Relaxed structures: amorphous SiO2/HfO2 with an oxide layer of 50% Sr and 50% Th

Each slab has the added oxide between SiO2 below and HfO2 above. Learned potentials melted, quenched and relaxed it. DFT then relaxed only its middle, for up to 12 steps.

A slab (Hf24O108Si24Sr4Th4), relaxed in r2SCAN:
164
Lattice="10.5 0 0 0 10.5 0 0 0 29" pbc="T T F"
O 6.974 1.133 5.037
O 4.211 0.313 5.217
O 9.504 0.503 5.227
O 8.792 3.213 5.226
O 1.548 0.157 5.261
Si 8.408 1.641 5.625
O 10.424 8.464 5.754
Si 5.689 0.572 5.887
Si 2.854 0.858 5.933
O 9.564 5.928 5.875
Si 0.152 10.073 5.92
O 3.076 2.492 6.008
Si 8.686 4.574 6.172
O 7.142 5.053 6.153
O 6.045 9.573 6.381
Si 9.586 7.378 6.652
O 4.683 4.481 6.77
O 8.088 7.968 6.751
O 5.433 1.809 6.924
Si 4.251 2.934 7.069
Si 5.97 5.375 7.217
O 8.391 1.663 7.26
O 5.741 6.997 7.296
Si 6.633 8.383 7.294
O 2.651 0.529 7.543
O 0.504 2.255 7.598
O 0.215 10.229 7.556
O 9.149 4.119 7.665
Si 9.465 2.589 8.062
Si 1.196 0.878 8.177
O 10.138 7.206 8.185
O 3.826 2.789 8.609
O 6.43 4.784 8.653
O 6.766 9.087 8.736
O 5.399 0.614 9.647
O 9.302 2.279 9.647
Si 0.021 7.337 9.733
O 1.127 1.024 9.778
Si 4.63 2.055 9.836
O 1.588 7.56 9.865
Si 6.288 9.768 10.131
Si 5.864 4.835 10.195
O 4.458 5.612 10.178
O 9.693 8.607 10.385
O 5.642 3.182 10.51
O 10.15 5.9 10.486
Si 10.491 1.801 10.66
O 7.664 10.416 10.758
O 3.48 1.788 10.95
O 5.807 8.492 11.049
Th 3.373 7.33 11.079
O 3.166 9.559 11.086
O 0.551 3.23 11.274
O 6.794 5.441 11.378
Si 9.018 9.715 11.37
Si 0.42 4.931 11.547
O 9.935 0.596 11.645
Si 3.676 0.371 11.83
O 1.92 5.432 11.825
O 5.15 0.386 12.39
Sr 6.817 2.04 12.556
O 8.575 8.947 12.719
Sr 2.894 3.401 12.875
O 10.017 4.942 12.911
Th 6.979 7.23 12.863
O 2.59 0.804 13.042
O 4.486 6.769 13.145
O 8.92 2.581 13.544
Si 9.936 3.713 13.986
O 3.143 8.94 13.951
O 4.951 2.992 14.133
O 0.914 3.081 14.39
Si 4.254 7.819 14.384
O 5.752 8.487 14.449
Si 2.805 10.468 14.417
O 7.359 6.109 14.846
Sr 9.573 0.686 14.916
O 6.616 1.017 15.048
Si 5.234 1.856 15.241
O 1.492 0.039 15.338
O 4.052 0.62 15.267
O 9.593 4.296 15.475
O 3.816 7.2 15.771
O 8.47 9.318 15.956
O 10.225 7.144 16.106
Sr 5.028 5.042 16.22
O 2.111 5.171 16.197
Hf 8.485 5.701 16.407
Hf 1.017 3.605 16.462
Th 6.159 9.601 16.515
O 5.235 2.539 16.698
Si 9.401 8.348 16.851
O 0.025 1.728 17.105
O 2.513 2.497 17.21
Hf 1.907 0.586 17.335
Th 2.011 7.089 17.357
O 5.966 7.756 17.522
O 7.181 4.819 17.573
O 8.436 7.364 17.708
O 2.564 9.182 17.667
O 10.428 9.145 17.814
O 10.28 4.253 18.038
O 3.905 0.503 18.096
O 3.933 4.456 18.306
O 7.04 9.868 18.54
Hf 4.611 2.388 18.637
O 6.728 2.354 18.93
O 3.626 7.368 19.01
Hf 10.321 2.288 19.142
O 1.182 0.732 19.24
Hf 6.997 7.662 19.289
O 1.534 6.035 19.408
Hf 7.058 4.386 19.603
Hf 3.606 9.426 19.574
O 9.098 0.821 19.817
O 8.458 5.96 19.8
O 5.818 6.063 19.797
Hf 10.371 9.686 19.812
Hf 10.348 5.17 19.901
Hf 3.844 5.547 19.885
Hf 6.925 0.63 20.03
O 4.981 0.905 20.152
O 1.166 3.392 20.179
O 8.873 3.46 20.233
O 5.121 3.667 20.318
O 8.7 8.62 20.272
O 5.389 8.708 20.288
O 1.698 8.84 20.285
O 3.449 4.707 21.899
O 6.961 4.705 21.902
O 10.457 4.707 21.902
O 3.453 9.954 21.894
O 6.961 9.955 21.896
O 10.456 9.955 21.895
O 3.451 2.178 22.094
O 6.957 2.177 22.091
O 10.454 2.179 22.096
O 3.455 7.427 22.094
O 6.953 7.425 22.09
O 10.453 7.426 22.095
Hf 1.703 3.294 22.385
Hf 5.204 3.292 22.378
Hf 8.706 3.295 22.383
Hf 1.703 8.541 22.376
Hf 5.205 8.542 22.379
Hf 8.704 8.543 22.377
Hf 3.453 0.702 23.481
Hf 6.956 0.706 23.481
Hf 10.454 0.703 23.482
Hf 3.453 5.955 23.486
Hf 6.954 5.958 23.485
Hf 10.453 5.956 23.488
O 5.201 4.66 23.85
O 5.205 9.91 23.849
O 1.703 1.849 23.912
O 5.205 1.851 23.904
O 8.703 1.853 23.91
O 1.706 4.659 23.862
O 8.709 4.661 23.86
O 1.702 7.103 23.909
O 5.205 7.103 23.912
O 8.7 7.104 23.908
O 1.706 9.906 23.851
O 8.707 9.909 23.852

A slab (Hf24O108Si24Sr4Th4), relaxed in r2SCAN:
164
Lattice="10.5 0 0 0 10.5 0 0 0 30" pbc="T T F"
O 3.003 5.303 5.486
O 2.218 7.992 5.52
O 0.328 6.162 5.719
O 0.389 10.054 5.756
O 3.007 0.001 6.049
O 3.948 2.685 6.04
Si 1.937 6.441 6.024
O 8.006 0.011 6.177
O 9.13 8.247 6.245
Si 4.059 4.326 6.332
O 5.602 4.932 6.266
Si 1.809 9.397 6.282
O 8.254 5.712 6.484
Si 9.46 9.825 6.54
Si 9.542 6.713 6.597
Si 3.913 1.186 6.759
O 5.473 0.71 6.915
Si 6.841 5.403 7.264
Si 6.946 0.243 7.421
O 2.064 6.485 7.649
O 3.537 4.511 7.813
O 1.465 8.93 7.844
O 9.767 10.467 8.03
O 6.519 6.773 8.087
O 10.076 6.903 8.124
O 3.166 1.264 8.204
O 7.048 4.171 8.319
O 6.835 9.361 8.291
O 7.665 1.368 8.372
Si 1.074 7.456 8.485
Si 9.141 1.09 9.046
Si 6.793 7.977 9.146
O 10.055 2.446 9.282
Si 3.821 4.524 9.424
Si 3.591 1.328 9.749
Si 6.792 4.445 9.915
O 5.258 5.074 9.877
O 5.075 0.677 10.011
O 8.08 7.751 10.047
O 3.668 2.972 10.088
O 1.072 7.413 10.07
O 5.513 8.422 10.117
O 2.903 5.605 10.222
O 9.167 0.263 10.453
O 2.63 0.322 10.613
O 6.524 3.034 10.631
O 7.813 5.415 10.668
Si 10.279 2.845 10.889
O 0.285 4.407 10.878
Si 5.561 9.858 10.876
Si 2.247 6.848 11.002
Si 8.255 6.924 11.509
O 2.965 8.197 11.47
O 6.962 10.126 11.566
Si 8.575 9.98 11.747
O 0.832 2.008 11.754
O 8.88 2.793 11.755
Si 2.901 9.784 11.853
O 9 8.481 12.12
Hf 5.34 2.932 12.19
O 4.525 9.934 12.151
Si 0.284 5.211 12.277
O 9.454 6.1 12.433
O 1.626 6.21 12.373
O 6.874 7.018 12.398
O 3.593 2.302 12.826
O 8.889 0.474 13.04
O 5.39 4.692 12.972
Si 8.358 2.029 13.091
O 2.095 10.09 13.203
O 6.714 2.022 13.307
Si 6.155 6.073 13.505
O 0.551 4.279 13.567
Th 1.703 1.941 13.794
O 4.885 6.91 14.049
O 8.876 2.804 14.403
O 7.329 5.572 14.505
Sr 4.796 9.442 14.544
Th 2.867 5.837 14.801
Th 9.331 4.878 15.265
Sr 0.87 8.895 15.444
O 3.63 1.009 15.489
O 2.331 3.543 15.541
O 3.045 8.064 15.497
O 0.751 6.284 15.575
O 0.587 0.865 15.909
Sr 6.636 2.595 15.911
O 8.426 0.906 16.408
O 4.159 6.003 16.576
Si 9.883 1.603 16.734
Hf 3.129 2.255 16.848
O 10.148 3.204 16.758
O 7.775 4.467 16.945
O 5.593 9.005 16.931
O 4.713 3.408 16.993
Hf 3.89 7.955 17.364
O 2.109 8.928 17.785
Th 7.464 9.979 18.029
O 6.249 1.266 18.309
Hf 4.38 4.916 18.329
O 2.264 1.127 18.416
O 9.939 1.148 18.368
Sr 0.809 4.901 18.387
O 9.648 9.001 18.363
O 9.285 6.233 18.55
O 2.792 6.38 18.519
O 5.959 6.386 18.51
O 2.918 3.616 18.819
Hf 7.603 5.057 18.798
Hf 0.868 10.062 18.816
O 5.802 3.989 19.463
O 4.249 8.472 19.525
O 8.215 3.373 19.689
O 7.509 8.619 19.832
Hf 9.494 7.551 20.008
Hf 6.168 2.134 20.084
Hf 2.403 2.184 20.135
Hf 9.606 2.114 20.201
O 0.668 3.302 20.169
Hf 2.488 7.405 20.201
Hf 5.874 7.449 20.205
O 0.873 8.69 20.261
O 0.833 0.78 20.61
O 7.815 0.924 20.597
O 4.312 1.397 20.575
O 0.765 6.234 20.557
O 7.739 6.205 20.631
O 4.24 6.139 20.678
O 2.532 2.102 22.283
O 6.029 2.103 22.279
O 9.53 2.104 22.28
O 2.532 7.35 22.266
O 6.036 7.353 22.265
O 9.539 7.35 22.264
O 2.536 4.82 22.466
O 6.034 4.823 22.458
O 9.534 4.822 22.464
O 2.534 10.075 22.47
O 6.032 10.077 22.474
O 9.535 10.076 22.468
Hf 0.785 5.938 22.746
Hf 4.284 5.939 22.745
Hf 7.784 5.941 22.744
Hf 0.784 0.691 22.762
Hf 4.283 0.692 22.766
Hf 7.784 0.692 22.763
Hf 2.534 3.355 23.864
Hf 6.033 3.358 23.859
Hf 9.532 3.356 23.862
Hf 2.533 8.599 23.854
Hf 6.035 8.601 23.855
Hf 9.536 8.599 23.852
O 0.779 2.057 24.236
O 4.285 2.06 24.24
O 7.782 2.062 24.235
O 0.784 7.301 24.222
O 4.287 7.307 24.217
O 7.787 7.308 24.217
O 0.784 4.5 24.28
O 4.285 4.504 24.28
O 7.781 4.506 24.278
O 0.784 9.744 24.284
O 4.28 9.747 24.289
O 7.787 9.748 24.284

A slab (Hf24O108Si24Sr4Th4), relaxed in r2SCAN:
164
Lattice="10.5 0 0 0 10.5 0 0 0 29" pbc="T T F"
O 2.867 2.865 5.248
O 5.545 3.432 5.214
O 0.218 3.483 5.209
O 0.972 0.906 5.346
O 7.656 1.917 5.283
O 0.403 8.743 5.403
O 8.999 10.304 5.402
O 10.279 6.094 5.52
O 8.203 4.44 5.619
Si 1.363 2.436 5.736
Si 7.058 3.302 5.831
O 2.228 7.192 5.932
Si 0.024 10.211 5.924
Si 9.795 4.607 5.97
Si 7.805 0.562 6.148
Si 4.264 2.882 6.094
Si 0.621 7.326 6.143
O 6.435 10.212 6.144
O 4.045 9.175 6.393
O 4.459 1.349 6.622
Si 3.308 7.849 6.941
Si 5.028 10.358 6.926
O 4.31 6.599 7.231
O 1.403 2.57 7.358
O 6.815 3.069 7.402
O 4.238 3.925 7.351
O 10.083 4.404 7.581
O 0.079 10.281 7.562
O 8.265 0.832 7.693
O 0.199 7.421 7.727
O 2.075 5.135 7.763
Si 3.682 5.298 7.985
Si 1.043 3.939 8.158
O 2.537 8.238 8.33
O 5.268 10.115 8.505
Si 9.358 0.05 8.614
Si 6.139 3.195 8.94
Si 1.137 7.927 9
O 6.274 4.799 9.203
O 4.566 2.646 9.343
O 8.725 9.264 9.291
O 2.297 0.944 9.622
O 10.118 1.066 9.589
O 1.757 3.482 9.643
O 3.817 5.631 9.578
O 7.713 7.002 9.791
Si 3.05 2.376 9.929
O 0.813 9.24 9.927
O 7.104 2.449 10.04
Si 5.076 9.55 10.057
Si 0.914 0.348 10.242
O 1.612 6.896 10.182
Si 7.182 5.59 10.318
O 4.109 8.24 10.309
Si 7.958 8.462 10.495
O 8.457 4.598 10.605
Si 3.299 6.823 10.591
O 6.515 9.169 10.644
O 4.631 0.348 10.895
Si 8.033 3.137 11.224
O 3.178 2.357 11.568
O 9.373 2.375 11.615
O 6.332 5.739 11.691
O 0.643 0.446 11.826
O 8.699 8.473 11.9
O 3.2 6.419 12.118
Si 3.934 0.993 12.214
Sr 1.511 4.381 12.226
O 7.197 3.439 12.581
Sr 0.975 8.322 12.571
Si 10.089 1.4 12.732
O 3.107 10.319 12.928
Si 6.773 4.963 13.096
O 0.439 6.072 13.256
O 4.897 1.454 13.411
O 9.024 0.509 13.498
O 0.574 2.395 13.534
O 7.941 5.801 13.782
O 5.548 8.562 13.872
O 5.508 4.718 14.059
Th 7.729 9.165 14.088
Sr 4.125 6.678 14.466
O 10.264 8.386 14.637
Hf 4.407 10.05 14.617
Th 9.816 6.129 15.067
O 2.875 8.778 15.061
O 6.392 0.243 15.207
Th 5.366 2.764 15.38
O 3.198 3.846 15.625
O 0.373 0.291 15.799
O 3.432 1.004 15.784
Th 1.272 2.245 15.753
O 0.607 4.391 15.782
O 7.961 7.891 15.953
Hf 1.126 8.951 16.088
O 7.392 3.394 16.155
O 1.36 6.839 16.291
Hf 2.262 5.179 16.906
Sr 8.553 0.536 17.136
O 4.086 5.837 17.355
O 4.752 9.506 17.424
O 4.911 2.167 17.547
O 9.927 2.55 17.473
O 10.026 8.814 17.54
O 9.162 5.784 17.711
Hf 3.55 0.558 17.811
Hf 8.249 3.806 17.882
Hf 8.228 7.748 17.931
O 1.982 9.686 17.945
O 2.002 1.892 18.108
O 1.399 4.486 18.555
O 6.458 7.161 18.616
O 7.446 9.495 18.595
O 7.541 2.09 18.742
O 6.56 4.437 18.795
Hf 5.016 5.809 19.098
Hf 5.584 9.052 19.147
Hf 0.423 2.383 19.196
Hf 5.712 2.57 19.308
Hf 0.104 5.856 19.306
O 1.437 7.28 19.254
Hf 0.563 9.066 19.253
O 10.175 0.539 19.564
O 4.566 0.545 19.651
O 9.581 3.989 19.743
O 9.415 7.584 19.746
O 4.268 4.005 19.792
O 4.283 7.584 19.804
O 0.294 2.29 21.387
O 5.543 2.289 21.385
O 0.295 5.79 21.388
O 5.545 5.791 21.388
O 0.295 9.289 21.387
O 5.545 9.289 21.388
O 3.016 2.288 21.582
O 8.267 2.287 21.581
O 3.016 5.786 21.582
O 8.267 5.786 21.583
O 3.017 9.285 21.583
O 8.266 9.287 21.583
Hf 4.13 0.537 21.87
Hf 9.38 0.537 21.87
Hf 4.13 4.036 21.87
Hf 9.382 4.036 21.871
Hf 4.131 7.536 21.872
Hf 9.381 7.537 21.871
Hf 1.544 2.285 22.971
Hf 6.794 2.285 22.971
Hf 1.544 5.785 22.973
Hf 6.795 5.785 22.972
Hf 1.545 9.284 22.972
Hf 6.794 9.284 22.971
O 0.249 0.539 23.344
O 5.498 0.54 23.343
O 0.248 4.039 23.345
O 5.499 4.039 23.343
O 0.248 7.54 23.347
O 5.498 7.539 23.346
O 2.69 0.535 23.393
O 7.94 0.535 23.393
O 2.69 4.035 23.396
O 7.94 4.035 23.395
O 2.689 7.533 23.395
O 7.939 7.534 23.395

A slab (Hf24O108Si24Sr4Th4), relaxed in r2SCAN:
164
Lattice="10.5 0 0 0 10.5 0 0 0 29" pbc="T T F"
O 1.528 5.65 5.048
O 10.086 7.745 5.148
O 2.357 2.89 5.25
O 7.409 8.107 5.236
O 4.692 8.739 5.189
O 2.846 0.21 5.297
O 0.362 1.265 5.324
O 3.949 4.829 5.673
Si 0.961 7.053 5.73
O 2.122 8.178 5.668
O 8.904 10.155 5.717
Si 1.901 1.433 5.811
Si 2.369 4.428 5.803
O 8.444 2.309 5.949
Si 8.849 8.543 5.869
Si 3.306 9.261 5.896
O 6.804 4.389 5.962
Si 5.981 8.136 6
Si 9.491 1.085 6.169
Si 5.364 5.053 6.443
O 5.612 6.641 6.483
Si 8.04 3.655 6.772
O 9.398 4.539 7.024
O 0.579 6.617 7.247
O 1.598 4.3 7.259
O 6.166 9.104 7.307
O 1.927 1.31 7.444
O 8.875 8.168 7.443
O 3.611 9.394 7.495
O 9.86 1.13 7.756
Si 0.256 5.11 7.762
O 5.057 4.369 7.874
O 7.438 3.297 8.249
Si 4.966 9.235 8.386
Si 0.757 1.27 8.561
Si 9.817 8.883 8.738
O 0.577 10.019 8.846
Si 6.117 3.898 8.999
O 0.084 4.827 9.324
O 5.038 7.838 9.266
O 4.992 0.04 9.396
O 10.439 7.623 9.57
O 0.869 2.297 9.743
O 8.654 9.486 9.726
O 6.312 5.298 9.812
O 5.55 2.674 9.881
Si 5.672 6.726 10.314
Si 5.123 1.24 10.498
Si 0.566 3.761 10.455
O 6.907 7.5 11.021
O 9.171 1.006 11.233
O 1.851 4.257 11.208
Si 0.16 7.647 11.176
Si 9.104 9.923 11.22
O 3.807 1.538 11.428
O 9.761 3.526 11.423
O 4.608 6.477 11.484
O 6.247 0.702 11.568
O 0.052 9.253 11.63
O 1.499 7.106 11.771
O 9.366 6.914 11.885
Si 9.332 2.227 12.265
Si 7.95 7.588 12.265
O 8.135 9.237 12.339
Th 2.861 5.599 12.713
Sr 5.142 8.676 12.902
O 7.858 2.364 12.974
Si 6.593 1.324 13.061
Si 3.812 1.89 13.059
O 10.422 1.8 13.369
O 5.383 2.369 13.406
O 3.023 3.177 13.6
O 7.239 7.121 13.611
O 3.58 0.466 13.808
O 3.22 7.596 13.876
O 6.543 0.144 14.137
Sr 1.341 9.267 14.213
Sr 6.879 4.709 14.716
O 1.625 5.265 14.655
O 9.673 3.909 14.836
Si 10.288 2.411 14.909
O 4.309 5.328 14.898
O 9.894 7.985 15.236
O 1.284 2.128 15.509
O 5.46 8.372 15.466
O 9.194 1.436 15.636
Hf 2.845 3.988 15.637
Hf 3.761 7.174 15.84
Th 4.782 0.142 15.898
Th 7.783 8.41 15.878
O 3.023 9.189 15.971
Th 10.377 5.871 16.052
O 8.012 6.234 16.287
O 3.815 2.31 16.431
O 6.46 3.223 16.695
O 1.852 7.125 16.742
O 6.874 0.102 16.976
Hf 8.062 2.018 17.131
O 1.392 3.895 17.206
O 3.783 4.858 17.408
O 0.989 0.017 17.483
Hf 1.952 1.775 17.491
O 9.132 3.606 17.594
O 3.548 0.065 17.871
O 4.164 7.46 17.92
Hf 2.26 8.825 17.972
Hf 5.001 3.266 18.118
O 7.527 8.344 18.141
O 10.243 5.998 18.371
O 8.78 0.954 18.641
O 0.335 8.578 18.804
O 5.842 1.608 18.941
Sr 7.593 5.92 18.889
O 3.334 2.444 18.995
Hf 0.077 3.922 18.956
O 0.714 2.027 19.093
Hf 7.254 10.072 19.077
Hf 3.628 5.913 19.162
Hf 0.069 0.07 19.414
O 5.315 4.74 19.565
Hf 4.074 0.688 19.687
O 2.418 7.492 19.68
O 1.8 4.994 19.856
Hf 0.583 6.916 19.9
O 5.477 9.739 20.028
O 2.137 10.137 19.968
O 9.112 4.489 20.137
O 8.939 9.563 20.147
O 0.258 0.606 21.679
O 3.759 0.605 21.681
O 7.261 0.607 21.68
O 0.261 5.854 21.678
O 3.76 5.855 21.675
O 7.259 5.857 21.678
O 0.263 3.329 21.874
O 3.761 3.328 21.875
O 7.261 3.33 21.873
O 0.266 8.579 21.876
O 3.762 8.578 21.876
O 7.261 8.58 21.875
Hf 2.012 4.443 22.162
Hf 5.512 4.444 22.162
Hf 9.012 4.443 22.16
Hf 2.014 9.693 22.166
Hf 5.512 9.694 22.165
Hf 9.013 9.693 22.163
Hf 0.262 1.857 23.263
Hf 3.762 1.858 23.265
Hf 7.262 1.858 23.263
Hf 0.263 7.107 23.262
Hf 3.761 7.106 23.262
Hf 7.261 7.107 23.262
O 2.01 0.565 23.635
O 5.511 0.565 23.635
O 9.012 0.561 23.635
O 2.014 5.814 23.632
O 5.51 5.814 23.632
O 9.011 5.811 23.633
O 2.012 3.006 23.692
O 5.512 3.005 23.689
O 9.012 3.003 23.686
O 2.012 8.255 23.694
O 5.511 8.255 23.691
O 9.012 8.251 23.686

A slab (Hf24O108Si24Sr4Th4), relaxed in r2SCAN:
164
Lattice="10.5 0 0 0 10.5 0 0 0 29" pbc="T T F"
O 2.196 9.582 5.011
O 3.457 1.497 5.151
O 4.907 9.695 5.17
O 2.229 6.995 5.296
O 3.56 4.339 5.394
O 10.252 8.343 5.527
Si 3.481 10.419 5.582
Si 1.383 8.343 5.73
O 7.583 8.795 5.782
Si 3.714 2.834 6.081
Si 2.72 5.62 6.06
Si 6.082 9.27 6.247
O 10.402 2.577 6.291
O 9.355 0.16 6.367
O 1.267 4.969 6.381
Si 9.071 9.065 6.438
O 5.261 2.635 6.601
O 6.335 0.138 7.062
Si 9.438 1.567 7.147
Si 0.986 3.529 7.055
O 5.471 8.047 7.11
O 2.467 2.821 7.178
O 3.37 10.364 7.222
O 7.912 2.169 7.3
O 3.667 6.087 7.307
O 1.453 8.596 7.336
Si 6.341 1.71 7.417
O 9.073 8.654 8.026
Si 4.519 7.212 8.119
Si 2.511 9.425 8.24
O 0.241 3.894 8.428
O 10.253 1.353 8.541
O 9.43 6.233 8.767
O 3.45 8.221 8.83
O 5.843 1.93 8.94
O 5.318 6.478 9.299
Si 9.405 7.751 9.313
O 1.73 10.245 9.38
Si 10.1 4.908 9.459
Si 0.452 0.739 9.885
O 8.832 4.168 10.131
O 0.294 7.99 10.134
O 7.07 10.45 10.113
Si 6.157 1.266 10.378
O 0.886 5.278 10.387
O 8.264 8.162 10.405
O 9.697 10.424 10.588
Si 5.16 5.91 10.823
O 1.105 1.762 10.89
O 3.68 5.093 10.902
Si 8.269 9.724 10.942
O 6.339 4.808 11.021
O 4.832 0.913 11.188
O 7.158 2.34 11.166
Si 7.669 3.907 11.219
Si 2.147 5.463 11.406
O 2.172 7.074 11.703
Si 0.676 7.795 11.706
O 5.269 7.078 11.907
Sr 3.994 9.173 11.896
Sr 3.05 2.419 11.958
O 1.155 9.244 12.329
O 10.11 6.948 12.544
O 7.958 9.766 12.508
O 8.388 4.06 12.645
O 1.789 4.541 12.666
Sr 8.211 1.578 13.365
Sr 7.048 7.771 13.527
O 2.766 0.414 13.588
Si 1.296 10.182 13.641
O 0.13 0.749 13.903
Th 10.166 4.97 13.877
O 5.821 2.046 14.148
O 5.192 9.366 14.234
O 1.283 6.505 14.791
O 8.445 6.125 14.942
O 9.41 2.997 15.011
O 1.346 9.242 14.982
O 1.336 3.869 15.339
O 4.393 3.885 15.278
Th 4.436 0.371 15.4
Si 5.806 3.109 15.387
O 6.922 4.213 15.74
Si 1.125 7.819 15.744
Th 0.495 1.9 15.886
Th 2.864 5.239 16.07
Si 7.448 5.693 16.129
O 6.217 6.766 16.273
O 2.644 1.522 16.459
O 10.198 7.755 16.481
O 5.921 1.96 16.559
O 2.501 7.618 16.622
O 8.099 5.774 17.659
O 1.482 5.551 17.965
O 0.391 0.485 18.091
O 4.246 5.899 18.108
O 4.456 0.631 18.181
O 7.895 0.669 18.322
O 0.822 2.958 18.275
O 4.338 3.213 18.346
Hf 6.006 7.208 18.29
Hf 9.539 7.33 18.338
O 7.769 8.353 18.262
O 4.415 8.451 18.299
O 7.924 3.151 18.421
Hf 2.765 1.902 18.501
Hf 6.164 1.927 18.617
Hf 2.674 7.233 18.705
O 0.883 8.197 18.665
Hf 9.522 1.816 18.907
O 9.72 5.737 19.637
Hf 0.981 4.545 19.703
Hf 7.958 4.611 19.748
O 6.243 5.757 19.69
Hf 4.388 4.617 19.802
Hf 0.794 9.829 19.81
Hf 4.402 9.837 19.809
Hf 7.79 9.763 19.822
O 2.536 0.47 19.862
O 6.099 0.517 20.103
O 2.623 3.227 20.206
O 2.656 5.772 20.173
O 6.099 8.473 20.223
O 9.491 8.487 20.182
O 9.582 0.497 20.331
O 6.111 3.283 20.254
O 9.672 3.299 20.313
O 2.724 8.537 20.303
O 0.875 4.41 21.932
O 4.374 4.409 21.933
O 7.876 4.411 21.933
O 0.875 9.658 21.914
O 4.371 9.657 21.914
O 7.873 9.658 21.916
O 0.876 1.887 22.123
O 4.379 1.884 22.122
O 7.878 1.887 22.124
O 0.875 7.132 22.115
O 4.376 7.132 22.117
O 7.875 7.132 22.116
Hf 2.628 3.001 22.419
Hf 6.127 3.001 22.419
Hf 9.626 3.002 22.419
Hf 2.626 8.249 22.399
Hf 6.126 8.249 22.398
Hf 9.626 8.248 22.399
Hf 0.877 0.412 23.502
Hf 4.377 0.41 23.502
Hf 7.878 0.412 23.503
Hf 0.875 5.668 23.512
Hf 4.375 5.669 23.513
Hf 7.875 5.669 23.513
O 2.627 1.562 23.938
O 6.129 1.561 23.941
O 9.627 1.561 23.941
O 2.624 4.377 23.887
O 6.125 4.377 23.887
O 9.624 4.377 23.888
O 2.625 6.818 23.932
O 6.125 6.819 23.934
O 9.625 6.818 23.934
O 2.627 9.624 23.867
O 6.124 9.623 23.866
O 9.629 9.621 23.867

A slab (Hf24O108Si24Sr4Th4), relaxed in r2SCAN:
164
Lattice="10.5 0 0 0 10.5 0 0 0 30" pbc="T T F"
O 2.8 1.732 5.467
O 3.78 4.45 5.56
O 2.109 9.531 5.699
O 5.702 6.305 5.815
O 2.849 6.98 5.892
Si 3.501 2.99 6.249
Si 4.111 5.93 6.211
O 8.087 7.658 6.285
Si 2.239 0.499 6.398
Si 1.842 8.138 6.541
O 0.204 7.961 6.598
O 4.866 2.257 6.739
O 8.111 5.045 6.688
Si 7.133 6.383 6.687
O 0.777 1.049 6.824
O 9.102 10.183 6.803
O 8.94 2.442 7.112
Si 9.228 8.556 7.055
Si 9.775 1.052 7.412
O 2.535 3.349 7.514
O 3.264 0.193 7.679
Si 8.142 3.76 7.713
O 4.159 5.885 7.835
O 6.579 3.515 7.991
O 2.259 8.384 8.11
Si 5.511 2.351 8.214
O 6.653 6.576 8.229
O 4.837 8.443 8.243
O 8.918 8.432 8.645
Si 3.508 9.333 8.573
Si 5.133 6.892 8.678
O 6.283 1.079 8.859
O 9.939 0.973 9.032
Si 2.794 3.078 9.083
O 8.663 4.085 9.224
O 4.367 2.756 9.282
O 1.889 1.869 9.71
O 2.586 4.519 9.854
O 6.746 9.043 9.884
O 4.168 10.019 9.901
Si 5.846 10.402 9.994
O 4.643 6.528 10.147
Si 8.168 8.236 10.059
Si 0.402 1.39 10.285
O 8.224 6.643 10.434
Si 8.163 4.984 10.539
O 6.609 4.535 10.732
Si 3.381 5.642 10.767
O 8.954 9.184 11.135
O 0.698 0.011 11.165
O 0.046 2.536 11.326
O 2.421 6.781 11.327
O 5.865 0.488 11.47
O 9.025 4.532 11.834
Sr 3.193 0.566 11.873
O 4.129 4.787 11.906
Si 10.289 9.408 12.026
Si 5.724 4.539 12.093
O 0.504 8.026 12.325
Si 9.602 3.149 12.573
O 8.469 2.011 12.731
O 5.723 3.051 12.707
Si 2.093 7.643 12.713
O 6.899 8.433 12.823
O 2.866 9.026 12.915
O 6.322 5.721 12.991
Th 7.334 0.175 13.226
O 9.741 10.051 13.416
Si 6.647 7.128 13.731
O 3.695 1.596 13.861
O 10.382 3.539 13.931
O 2.067 6.638 13.944
Si 5.004 2.484 14.064
O 6.179 1.514 14.721
Sr 10.373 6.276 14.842
O 7.901 6.844 14.762
O 5.432 7.468 14.788
O 4.845 3.719 15.075
Si 9.674 9.836 15.151
O 8.032 9.659 15.321
Sr 3.635 5.764 15.537
O 0.041 8.598 15.564
O 9.963 0.834 15.661
Sr 3.493 10.464 15.688
Th 0.188 2.82 16.358
O 8.623 3.597 16.474
Th 6.824 7.903 16.542
Th 6.454 3.139 16.685
O 1.45 5.007 16.714
O 5.257 9.332 16.944
O 1.866 1.198 17.01
O 5.629 5.499 16.976
O 4.879 1.561 17.253
O 3.443 6.805 18.439
Hf 5.387 0.145 18.527
O 7.167 1.485 18.53
O 10.261 1.581 18.565
O 10.359 6.682 18.591
O 7.139 6.757 18.639
O 7.237 9.411 18.593
Hf 1.539 0.294 18.723
O 3.506 4.235 18.672
O 10.405 4.162 18.674
Hf 1.683 5.512 18.695
O 10.404 9.523 18.694
O 3.37 9.836 18.706
O 6.96 4.177 18.812
Hf 5.128 5.578 18.904
Hf 8.755 0.292 19.12
Hf 8.755 5.521 19.136
O 1.856 1.786 20.047
O 5.084 1.765 20.045
Hf 3.43 8.245 20.076
Hf 6.905 2.772 20.24
Hf 10.485 2.885 20.206
Hf 3.499 3.006 20.241
O 1.749 7.02 20.247
Hf 0.021 8.097 20.179
Hf 6.983 8.145 20.233
O 5.197 7.07 20.302
O 5.327 9.55 20.524
O 8.707 1.715 20.566
O 1.68 4.284 20.596
O 8.752 6.96 20.552
O 1.675 9.51 20.635
O 8.765 4.237 20.683
O 5.217 4.275 20.677
O 8.71 9.51 20.695
O 3.475 3.124 22.309
O 6.975 3.123 22.311
O 10.474 3.125 22.313
O 3.475 8.373 22.31
O 6.974 8.374 22.311
O 10.474 8.375 22.309
O 3.475 0.4 22.506
O 6.976 0.401 22.507
O 10.475 0.402 22.507
O 3.475 5.651 22.507
O 6.976 5.65 22.507
O 10.476 5.653 22.503
Hf 1.724 4.539 22.795
Hf 5.225 4.539 22.795
Hf 8.726 4.538 22.794
Hf 1.724 9.789 22.792
Hf 5.225 9.788 22.794
Hf 8.724 9.79 22.794
Hf 3.475 1.874 23.893
Hf 6.975 1.876 23.895
Hf 10.475 1.874 23.895
Hf 3.475 7.125 23.894
Hf 6.977 7.123 23.894
Hf 10.475 7.123 23.893
O 1.724 0.728 24.317
O 5.225 0.728 24.319
O 8.726 0.73 24.319
O 1.728 3.169 24.267
O 5.221 3.169 24.268
O 8.722 3.17 24.269
O 1.724 5.978 24.319
O 5.226 5.978 24.319
O 8.728 5.978 24.319
O 1.723 8.419 24.265
O 5.224 8.418 24.267
O 8.724 8.419 24.267
